Relaxed structures from a DFT study of SiH2Cl adsorbed on Si-terminated NbSi2(10-12) precovered with 5.2 I per nm²

They can include metastable forms and reference structures, such as a clean host or a free molecule. Learned potentials proposed many of the starting structures, and made any amorphous part.

A slab (ClH2I8Nb27Si61), relaxed in rev-vdW-DF2 with the first 45 atoms held:
99
Lattice="14.3393 0 0 -4.658 10.7008 0 0 0 25" pbc="T T F"
Si 10.837 1.617 6
Si 6.56 2.243 6.037
Si -0.275 5.184 6
Si 9.787 5.81 6.037
Si 2.952 8.751 6
Si -1.325 9.377 6.037
Si 13.782 0.504 6.487
Si 2.67 4.071 6.487
Si 5.897 7.638 6.487
Nb 8.364 0.541 6.881
Si 4.105 1.081 6.863
Nb 11.592 4.108 6.881
Si 7.332 4.648 6.863
Nb 0.479 7.674 6.881
Si 10.559 8.215 6.863
Nb 0.284 2.986 7.313
Nb 3.511 6.553 7.313
Nb 6.738 10.12 7.313
Nb 1.702 0.082 7.744
Nb 4.929 3.648 7.744
Nb 8.156 7.215 7.744
Si 9.119 3.031 7.763
Si -1.993 6.598 7.763
Si 1.234 10.165 7.763
Si 12.238 1.901 8.138
Si 1.126 5.468 8.138
Si 4.353 9.035 8.138
Si 6.803 2.023 8.588
Si 2.526 2.649 8.626
Si 10.03 5.59 8.588
Si 5.753 6.216 8.626
Si -1.082 9.157 8.588
Si 8.981 9.783 8.626
Si 9.748 0.911 9.076
Si -1.364 4.478 9.076
Si 1.863 8.045 9.076
Nb 4.331 0.947 9.47
Si 0.071 1.487 9.451
Nb 7.558 4.514 9.47
Si 3.298 5.054 9.451
Nb 10.785 8.081 9.47
Si 6.525 8.621 9.451
Nb 10.589 3.393 9.901
Nb -0.523 6.96 9.901
Nb 2.704 10.526 9.901
Nb 12.008 0.502 10.289
Si 5.092 3.431 10.325
Nb 0.899 4.068 10.282
Si 8.321 6.998 10.327
Nb 4.126 7.636 10.286
Si -2.793 10.566 10.327
Si 8.226 2.299 10.699
Si 11.449 5.864 10.706
Si 0.34 9.429 10.707
Si 12.836 3.068 11.148
Si 1.726 6.64 11.149
Si 2.687 2.41 11.239
Si 5.915 5.978 11.243
Si 9.139 9.545 11.242
Si 4.956 10.203 11.167
Si 5.726 1.311 11.753
Si 8.962 4.875 11.753
Si -2.15 8.443 11.752
Nb 0.272 1.386 11.997
Nb 3.5 4.952 11.992
Nb 6.733 8.512 11.99
Si 10.468 1.858 12.168
Si -0.639 5.423 12.175
Si 2.6 8.988 12.192
Nb 3.349 0.206 12.44
Nb 6.579 3.772 12.435
Nb 9.806 7.339 12.44
Nb 7.999 0.823 12.829
Nb 11.234 4.378 12.843
Nb 0.121 7.946 12.843
Si 12.259 0.361 12.918
Si 1.158 3.925 12.9
Si 4.386 7.47 12.906
Si 4.216 2.758 13.109
Si 7.446 6.317 13.114
Si -3.671 9.891 13.107
Si 8.917 3.109 13.521
Si -2.199 6.68 13.52
Si 1.031 10.248 13.517
Si -1.09 2.913 13.741
Si 2.09 6.416 13.734
Si 5.364 10.036 13.726
I 3.169 1.518 15.111
I 6.405 5.048 15.12
I 9.631 8.663 15.128
I 6.937 0.47 15.569
I 10.179 3.997 15.563
I -0.947 7.589 15.563
Si 5.518 9.191 15.923
H 6.68 8.277 16.131
I -0.631 2.302 16.167
I 2.497 5.708 16.155
H 4.264 8.462 16.28
Cl 10.416 0.068 17.268

A slab (ClH2I8Nb27Si61), relaxed in rev-vdW-DF2 with the first 45 atoms held:
99
Lattice="14.3393 0 0 -4.658 10.7008 0 0 0 25" pbc="T T F"
Si 10.837 1.617 6
Si 6.56 2.243 6.037
Si -0.275 5.184 6
Si 9.787 5.81 6.037
Si 2.952 8.751 6
Si -1.325 9.377 6.037
Si 13.782 0.504 6.487
Si 2.67 4.071 6.487
Si 5.897 7.638 6.487
Nb 8.364 0.541 6.881
Si 4.105 1.081 6.863
Nb 11.592 4.108 6.881
Si 7.332 4.648 6.863
Nb 0.479 7.674 6.881
Si 10.559 8.215 6.863
Nb 0.284 2.986 7.313
Nb 3.511 6.553 7.313
Nb 6.738 10.12 7.313
Nb 1.702 0.082 7.744
Nb 4.929 3.648 7.744
Nb 8.156 7.215 7.744
Si 9.119 3.031 7.763
Si -1.993 6.598 7.763
Si 1.234 10.165 7.763
Si 12.238 1.901 8.138
Si 1.126 5.468 8.138
Si 4.353 9.035 8.138
Si 6.803 2.023 8.588
Si 2.526 2.649 8.626
Si 10.03 5.59 8.588
Si 5.753 6.216 8.626
Si -1.082 9.157 8.588
Si 8.981 9.783 8.626
Si 9.748 0.911 9.076
Si -1.364 4.478 9.076
Si 1.863 8.045 9.076
Nb 4.331 0.947 9.47
Si 0.071 1.487 9.451
Nb 7.558 4.514 9.47
Si 3.298 5.054 9.451
Nb 10.785 8.081 9.47
Si 6.525 8.621 9.451
Nb 10.589 3.393 9.901
Nb -0.523 6.96 9.901
Nb 2.704 10.526 9.901
Nb 12.001 0.495 10.283
Si 5.097 3.424 10.313
Nb 0.908 4.061 10.338
Si 8.313 6.996 10.324
Nb 4.121 7.623 10.282
Si -2.802 10.589 10.329
Si 8.215 2.299 10.706
Si 11.451 5.858 10.704
Si 0.345 9.428 10.712
Si 2.793 2.458 11.167
Si 12.859 3.081 11.178
Si 5.932 5.986 11.225
Si 1.723 6.629 11.156
Si 9.109 9.537 11.227
Si 4.934 10.189 11.151
Si 5.726 1.32 11.726
Si 8.953 4.88 11.731
Si -2.111 8.405 11.705
Nb 3.547 4.976 11.988
Nb 6.713 8.524 11.996
Nb 0.312 1.398 12.197
Si 10.457 1.849 12.187
Si -0.638 5.381 12.218
Si 2.571 8.992 12.218
Nb 3.309 0.217 12.444
Nb 6.554 3.78 12.425
Nb 9.802 7.334 12.421
Nb 7.98 0.831 12.838
Nb 11.2 4.385 12.832
Nb 0.129 7.94 12.835
Si 12.189 0.226 12.901
Si 4.35 7.447 12.897
Si 1.25 3.999 12.987
Si -3.666 9.775 13.048
Si 7.435 6.326 13.111
Si 4.176 2.748 13.177
Si 8.875 3.141 13.503
Si -2.19 6.675 13.504
Si 0.95 10.281 13.52
Si 5.116 9.818 13.726
Si 12.748 2.488 13.778
Si 2.015 6.326 13.75
H 0.518 1.195 14.048
Si 2.152 1.832 14.12
H 2.791 0.2 14.265
I 6.28 5.13 15.075
I 9.611 8.658 15.108
I 6.734 0.67 15.53
I 10.011 4.243 15.516
I -0.967 7.592 15.55
I 5.543 9.184 16.149
I 12.844 1.79 16.234
Cl 2.144 2.01 16.184
I 2.541 5.923 16.203

A slab (ClH2I8Nb27Si61), relaxed in rev-vdW-DF2 with the first 45 atoms held:
99
Lattice="14.3393 0 0 -4.658 10.7008 0 0 0 25" pbc="T T F"
Si 10.837 1.617 6
Si 6.56 2.243 6.037
Si -0.275 5.184 6
Si 9.787 5.81 6.037
Si 2.952 8.751 6
Si -1.325 9.377 6.037
Si 13.782 0.504 6.487
Si 2.67 4.071 6.487
Si 5.897 7.638 6.487
Nb 8.364 0.541 6.881
Si 4.105 1.081 6.863
Nb 11.592 4.108 6.881
Si 7.332 4.648 6.863
Nb 0.479 7.674 6.881
Si 10.559 8.215 6.863
Nb 0.284 2.986 7.313
Nb 3.511 6.553 7.313
Nb 6.738 10.12 7.313
Nb 1.702 0.082 7.744
Nb 4.929 3.648 7.744
Nb 8.156 7.215 7.744
Si 9.119 3.031 7.763
Si -1.993 6.598 7.763
Si 1.234 10.165 7.763
Si 12.238 1.901 8.138
Si 1.126 5.468 8.138
Si 4.353 9.035 8.138
Si 6.803 2.023 8.588
Si 2.526 2.649 8.626
Si 10.03 5.59 8.588
Si 5.753 6.216 8.626
Si -1.082 9.157 8.588
Si 8.981 9.783 8.626
Si 9.748 0.911 9.076
Si -1.364 4.478 9.076
Si 1.863 8.045 9.076
Nb 4.331 0.947 9.47
Si 0.071 1.487 9.451
Nb 7.558 4.514 9.47
Si 3.298 5.054 9.451
Nb 10.785 8.081 9.47
Si 6.525 8.621 9.451
Nb 10.589 3.393 9.901
Nb -0.523 6.96 9.901
Nb 2.704 10.526 9.901
Nb 12.014 0.507 10.297
Si 5.092 3.431 10.326
Nb 0.897 4.07 10.286
Si 8.32 6.999 10.326
Nb 4.125 7.633 10.279
Si -2.793 10.565 10.326
Si 8.223 2.295 10.705
Si 11.453 5.866 10.699
Si 0.339 9.428 10.704
Si 1.725 6.633 11.145
Si 2.684 2.407 11.236
Si 12.841 3.075 11.165
Si 5.915 5.978 11.238
Si 9.141 9.548 11.249
Si 4.956 10.206 11.15
Si 5.736 1.307 11.751
Si 8.952 4.88 11.751
Si -2.152 8.441 11.751
Nb 0.278 1.387 11.996
Nb 3.5 4.95 11.997
Nb 6.727 8.517 11.993
Si 10.473 1.857 12.179
Si -0.639 5.41 12.186
Si 2.594 8.987 12.176
Nb 3.357 0.2 12.431
Nb 6.573 3.771 12.438
Nb 9.803 7.34 12.439
Nb 8.006 0.81 12.841
Nb 11.223 4.389 12.828
Nb 0.121 7.943 12.841
Si 12.264 0.371 12.937
Si 1.162 3.917 12.905
Si 4.386 7.479 12.896
Si 4.212 2.75 13.104
Si 7.44 6.323 13.112
Si -3.667 9.89 13.114
Si 8.911 3.113 13.51
Si -2.199 6.678 13.514
Si 1.032 10.242 13.516
Si -1.062 2.931 13.742
Si 2.115 6.456 13.732
Si 5.308 9.967 13.735
I 3.196 1.473 15.117
I 6.389 5.073 15.109
I 9.613 8.639 15.115
I 6.94 0.458 15.561
I 10.154 4.02 15.566
I -0.948 7.586 15.561
Si -0.669 2.799 16.079
I 5.612 9.105 16.118
I 2.53 5.771 16.16
H 0.769 2.653 16.437
H -1.202 4.025 16.747
Cl 12.681 1.155 16.889

A slab (ClH2I8Nb27Si61), relaxed in rev-vdW-DF2 with the first 45 atoms held:
99
Lattice="14.3393 0 0 -4.658 10.7008 0 0 0 25" pbc="T T F"
Si 10.837 1.617 6
Si 6.56 2.243 6.037
Si -0.275 5.184 6
Si 9.787 5.81 6.037
Si 2.952 8.751 6
Si -1.325 9.377 6.037
Si 13.782 0.504 6.487
Si 2.67 4.071 6.487
Si 5.897 7.638 6.487
Nb 8.364 0.541 6.881
Si 4.105 1.081 6.863
Nb 11.592 4.108 6.881
Si 7.332 4.648 6.863
Nb 0.479 7.674 6.881
Si 10.559 8.215 6.863
Nb 0.284 2.986 7.313
Nb 3.511 6.553 7.313
Nb 6.738 10.12 7.313
Nb 1.702 0.082 7.744
Nb 4.929 3.648 7.744
Nb 8.156 7.215 7.744
Si 9.119 3.031 7.763
Si -1.993 6.598 7.763
Si 1.234 10.165 7.763
Si 12.238 1.901 8.138
Si 1.126 5.468 8.138
Si 4.353 9.035 8.138
Si 6.803 2.023 8.588
Si 2.526 2.649 8.626
Si 10.03 5.59 8.588
Si 5.753 6.216 8.626
Si -1.082 9.157 8.588
Si 8.981 9.783 8.626
Si 9.748 0.911 9.076
Si -1.364 4.478 9.076
Si 1.863 8.045 9.076
Nb 4.331 0.947 9.47
Si 0.071 1.487 9.451
Nb 7.558 4.514 9.47
Si 3.298 5.054 9.451
Nb 10.785 8.081 9.47
Si 6.525 8.621 9.451
Nb 10.589 3.393 9.901
Nb -0.523 6.96 9.901
Nb 2.704 10.526 9.901
Nb 12.012 0.506 10.286
Si 5.094 3.436 10.324
Nb 0.899 4.074 10.285
Si 8.322 7.002 10.321
Nb 4.126 7.636 10.283
Si -2.787 10.563 10.332
Si 8.225 2.296 10.705
Si 11.454 5.857 10.697
Si 0.337 9.423 10.712
Si 12.839 3.076 11.148
Si 2.686 2.417 11.246
Si 5.914 5.982 11.239
Si 1.72 6.635 11.153
Si 9.142 9.552 11.239
Si 4.952 10.205 11.151
Si 5.733 1.322 11.747
Si 8.959 4.878 11.746
Si -2.141 8.421 11.784
Nb 0.274 1.393 11.997
Nb 3.504 4.956 11.988
Nb 6.732 8.524 11.994
Si 10.476 1.861 12.181
Si -0.687 5.455 12.211
Si 2.599 8.999 12.182
Nb 3.348 0.211 12.448
Nb 6.58 3.776 12.436
Nb 9.806 7.343 12.423
Nb 8.008 0.819 12.842
Nb 11.229 4.395 12.828
Si 12.278 0.369 12.908
Si 1.143 3.95 12.9
Si 4.401 7.511 12.903
Nb 0.154 7.964 12.876
Si 4.219 2.766 13.111
Si 7.447 6.324 13.103
Si -3.668 9.889 13.106
Si 8.922 3.119 13.523
Si 1.036 10.271 13.515
Si -2.247 6.71 13.636
Si -1.1 2.918 13.732
Si 2.17 6.467 13.726
Si 5.38 10.066 13.74
H 0.332 8.08 14.823
I 3.162 1.558 15.107
I 6.401 5.088 15.108
I 9.596 8.634 15.092
Si -0.958 7.359 15.426
I 6.935 0.448 15.566
I 10.164 4.043 15.567
I -0.669 2.275 16.16
I 2.637 5.887 16.165
H -0.39 6.199 16.16
I 5.798 9.422 16.167
Cl -1.482 8.794 16.83

A slab (I8Nb27Si60), relaxed in rev-vdW-DF2 with the first 45 atoms held:
95
Lattice="14.3393 0 0 -4.658 10.7008 0 0 0 25" pbc="T T F"
Si 10.837 1.617 6
Si 6.56 2.243 6.037
Si -0.275 5.184 6
Si 9.787 5.81 6.037
Si 2.952 8.751 6
Si -1.325 9.377 6.037
Si 13.782 0.504 6.487
Si 2.67 4.071 6.487
Si 5.897 7.638 6.487
Nb 8.364 0.541 6.881
Si 4.105 1.081 6.863
Nb 11.592 4.108 6.881
Si 7.332 4.648 6.863
Nb 0.479 7.674 6.881
Si 10.559 8.215 6.863
Nb 0.284 2.986 7.313
Nb 3.511 6.553 7.313
Nb 6.738 10.12 7.313
Nb 1.702 0.082 7.744
Nb 4.929 3.648 7.744
Nb 8.156 7.215 7.744
Si 9.119 3.031 7.763
Si -1.993 6.598 7.763
Si 1.234 10.165 7.763
Si 12.238 1.901 8.138
Si 1.126 5.468 8.138
Si 4.353 9.035 8.138
Si 6.803 2.023 8.588
Si 2.526 2.649 8.626
Si 10.03 5.59 8.588
Si 5.753 6.216 8.626
Si -1.082 9.157 8.588
Si 8.981 9.783 8.626
Si 9.748 0.911 9.076
Si -1.364 4.478 9.076
Si 1.863 8.045 9.076
Nb 4.331 0.947 9.47
Si 0.071 1.487 9.451
Nb 7.558 4.514 9.47
Si 3.298 5.054 9.451
Nb 10.785 8.081 9.47
Si 6.525 8.621 9.451
Nb 10.589 3.393 9.901
Nb -0.523 6.96 9.901
Nb 2.704 10.526 9.901
Nb 12.015 0.506 10.285
Si 5.095 3.434 10.324
Nb 0.9 4.069 10.287
Si 8.325 7 10.322
Nb 4.123 7.628 10.281
Si -2.792 10.567 10.326
Si 8.225 2.292 10.707
Si 11.451 5.865 10.703
Si 0.336 9.431 10.706
Si 12.839 3.072 11.148
Si 1.725 6.635 11.147
Si 4.946 10.181 11.121
Si 2.688 2.411 11.241
Si 5.914 5.978 11.239
Si 9.14 9.543 11.237
Si 5.726 1.312 11.743
Si 8.966 4.876 11.743
Si -2.15 8.444 11.749
Nb 0.275 1.387 11.992
Nb 3.503 4.955 11.993
Nb 6.733 8.514 11.999
Si 10.489 1.862 12.184
Si -0.639 5.425 12.175
Si 2.597 8.995 12.182
Nb 3.347 0.207 12.443
Nb 6.578 3.775 12.438
Nb 9.807 7.339 12.435
Nb 11.234 4.383 12.838
Nb 0.119 7.946 12.841
Si 12.299 0.375 12.907
Nb 7.985 0.831 12.866
Si 1.162 3.932 12.909
Si 4.367 7.454 12.911
Si 4.216 2.76 13.111
Si 7.457 6.315 13.101
Si -3.677 9.886 13.111
Si 8.915 3.13 13.515
Si -2.203 6.685 13.514
Si 5.298 10.035 13.524
Si 1.02 10.239 13.515
Si -1.082 2.922 13.735
Si 2.094 6.429 13.736
I 3.151 1.527 15.111
I 6.399 5.085 15.119
I 9.583 8.64 15.126
I 6.9 0.471 15.587
I 10.171 4.038 15.561
I -0.96 7.593 15.559
I -0.666 2.268 16.168
I 2.549 5.822 16.176
